Relaxed crystal structures

GeSiTe2 (R3m), relaxed in r2SCAN+rVV10:
{"group": "R3m", "cell": {"a": 4.11, "c": 21.35}, "sites": [["Si", "3a", 0, 0, 0], ["Ge", "3a", 0, 0, 0.5035], ["Te", "3a", 0, 0, 0.732], ["Te", "3a", 0, 0, 0.2398]]}

SiTe (R3m), relaxed in r2SCAN+rVV10:
{"group": "R3m", "cell": {"a": 4.068, "c": 10.421}, "sites": [["Si", "3a", 0, 0, 0], ["Te", "3a", 0, 0, 0.4694]]}

Ge4SiTe5 (R3m), relaxed in r2SCAN+rVV10:
{"group": "R3m", "cell": {"a": 4.147, "c": 53.654}, "sites": [["Si", "3a", 0, 0, 0], ["Ge", "3a", 0, 0, 0.2016], ["Ge", "3a", 0, 0, 0.3999], ["Ge", "3a", 0, 0, 0.6024], ["Ge", "3a", 0, 0, 0.8008], ["Te", "3a", 0, 0, 0.0938], ["Te", "3a", 0, 0, 0.2967], ["Te", "3a", 0, 0, 0.4947], ["Te", "3a", 0, 0, 0.6925], ["Te", "3a", 0, 0, 0.8956]]}

Sn4SiTe5 (R3m), relaxed in r2SCAN+rVV10:
{"group": "R3m", "cell": {"a": 4.375, "c": 55.096}, "sites": [["Si", "3a", 0, 0, 0], ["Sn", "3a", 0, 0, 0.2012], ["Sn", "3a", 0, 0, 0.3965], ["Sn", "3a", 0, 0, 0.6036], ["Sn", "3a", 0, 0, 0.7989], ["Te", "3a", 0, 0, 0.0941], ["Te", "3a", 0, 0, 0.3013], ["Te", "3a", 0, 0, 0.4964], ["Te", "3a", 0, 0, 0.6918], ["Te", "3a", 0, 0, 0.8988]]}

Sn4SiTe5 (P1), relaxed in r2SCAN+rVV10:
{"group": "P1", "cell": {"a": 7.659, "b": 7.8, "c": 6.298, "alpha": 64.64, "beta": 65.28, "gamma": 79.21}, "sites": [["Si", "1a", 0.022, 0.066, 0.011], ["Sn", "1a", 0.4128, 0.2552, 0.1959], ["Sn", "1a", 0.8172, 0.4518, 0.3977], ["Sn", "1a", 0.2271, 0.6569, 0.5803], ["Sn", "1a", 0.6176, 0.8465, 0.7949], ["Te", "1a", 0.013, 0.0356, 0.4621], ["Te", "1a", 0.3912, 0.22, 0.7085], ["Te", "1a", 0.8243, 0.4126, 0.8982], ["Te", "1a", 0.2062, 0.6414, 0.0846], ["Te", "1a", 0.6233, 0.8393, 0.2778]]}

Ge4SiTe5 (R3m), relaxed in r2SCAN+rVV10:
{"group": "R3m", "cell": {"a": 4.061, "c": 56.745}, "sites": [["Te", "3a", 0, 0, 0], ["Ge", "3a", 0, 0, 0.6922], ["Te", "3a", 0, 0, 0.3992], ["Si", "3a", 0, 0, 0.0908], ["Ge", "3a", 0, 0, 0.785], ["Te", "3a", 0, 0, 0.4782], ["Ge", "3a", 0, 0, 0.1841], ["Te", "3a", 0, 0, 0.8767], ["Ge", "3a", 0, 0, 0.5841], ["Te", "3a", 0, 0, 0.2764]]}
